Relaxed structures from a DFT study of the aqueous cleavage of the Ge-Si bond of GeH2(OH)-SiH3 (a cluster model of SiGe) by OH⁻; 3 further explicit waters

They can include metastable forms and fragments. Learned potentials proposed many of the starting structures.

The reactants' complex (1 Ge, 13 H, 5 O and 1 Si atoms, charge -1, singlet), relaxed in B3LYP-D4 in a continuum of water:
20
pbc="F F F"
O -0.726 0.376 0.485
Ge -1.064 -1.367 0.636
Si 0.583 -2.6 -0.602
O 1.734 0.92 1.127
O 2.263 0.938 -1.628
O -2.338 2.023 1.707
O -0.51 1.083 -2.009
H 0.755 0.724 0.917
H -2.49 -1.669 0.098
H -1.038 -1.773 2.136
H 0.548 -2.221 -2.04
H 0.348 -4.067 -0.506
H 1.948 -2.318 -0.082
H 1.74 1.808 1.514
H 1.319 1.017 -1.893
H 2.208 0.951 -0.646
H -1.712 1.364 1.253
H -2.093 1.991 2.643
H -0.835 1.993 -2.079
H -0.639 0.826 -1.03

The products' complex (1 Ge, 13 H, 5 O and 1 Si atoms, charge -1, singlet), relaxed in B3LYP-D4 in a continuum of water:
20
pbc="F F F"
O 1.089 0.395 1.842
Ge -0.007 1.794 1.409
Si -0.587 -2.542 -0.176
O -0.798 1.499 -0.125
O 0.787 0.78 -2.02
O -3.223 0.549 -0.069
O 2.788 -0.01 -0.365
H 1.746 0.245 1.123
H 0.889 3.057 1.347
H -0.997 1.825 2.593
H -1.018 -3.952 -0.346
H -0.789 -1.813 -1.451
H -1.396 -1.91 0.894
H 0.848 -2.511 0.194
H 0.133 1.064 -1.279
H 0.381 0.003 -2.432
H -3.171 -0.302 0.389
H -2.268 0.9 -0.07
H 3.489 0.656 -0.429
H 2.104 0.272 -1.03

An intermediate (1 Ge, 13 H, 5 O and 1 Si atoms, charge -1, singlet), relaxed in B3LYP-D4 in a continuum of water:
20
pbc="F F F"
O -1.021 2.021 0.992
Ge -0.867 -0.023 1.201
Si -1.581 -0.339 -1.063
O -0.414 -2.012 1.445
O 0.906 2.54 -0.718
O 1.475 -2.253 -0.373
O 2.571 0.278 -0.977
H -1.901 2.288 0.686
H 0.592 0.245 1.604
H -1.932 -0.056 2.318
H -2.052 -1.729 -1.317
H -2.7 0.587 -1.391
H -0.477 -0.055 -2.017
H -1.177 -2.574 1.241
H 1.44 3.251 -0.336
H 0.149 2.398 -0.064
H 2.19 -2.79 -0.002
H 0.763 -2.229 0.343
H 1.925 1.008 -0.843
H 2.11 -0.554 -0.729

An intermediate (1 Ge, 13 H, 5 O and 1 Si atoms, charge -1, singlet), relaxed in B3LYP-D4 in a continuum of water:
20
pbc="F F F"
O -0.911 0.206 1.058
Ge -0.082 -1.308 1.603
Si 1.003 2.943 0.925
O 0.75 -2.017 0.161
O -2.142 -0.124 -1.356
O 1.876 0.224 -1.113
O -1.164 -2.657 -1.701
H -0.267 0.973 0.951
H -1.206 -2.236 2.071
H 1.039 -0.98 2.589
H 2.047 3.628 0.047
H 0.013 4.102 0.983
H 1.683 3.198 2.266
H 0.095 -2.331 -0.514
H -1.701 0.05 -0.484
H -1.731 0.503 -1.97
H 1.523 -0.603 -0.713
H 1.513 0.929 -0.532
H -1.554 -1.746 -1.684
H -0.784 -2.754 -2.588
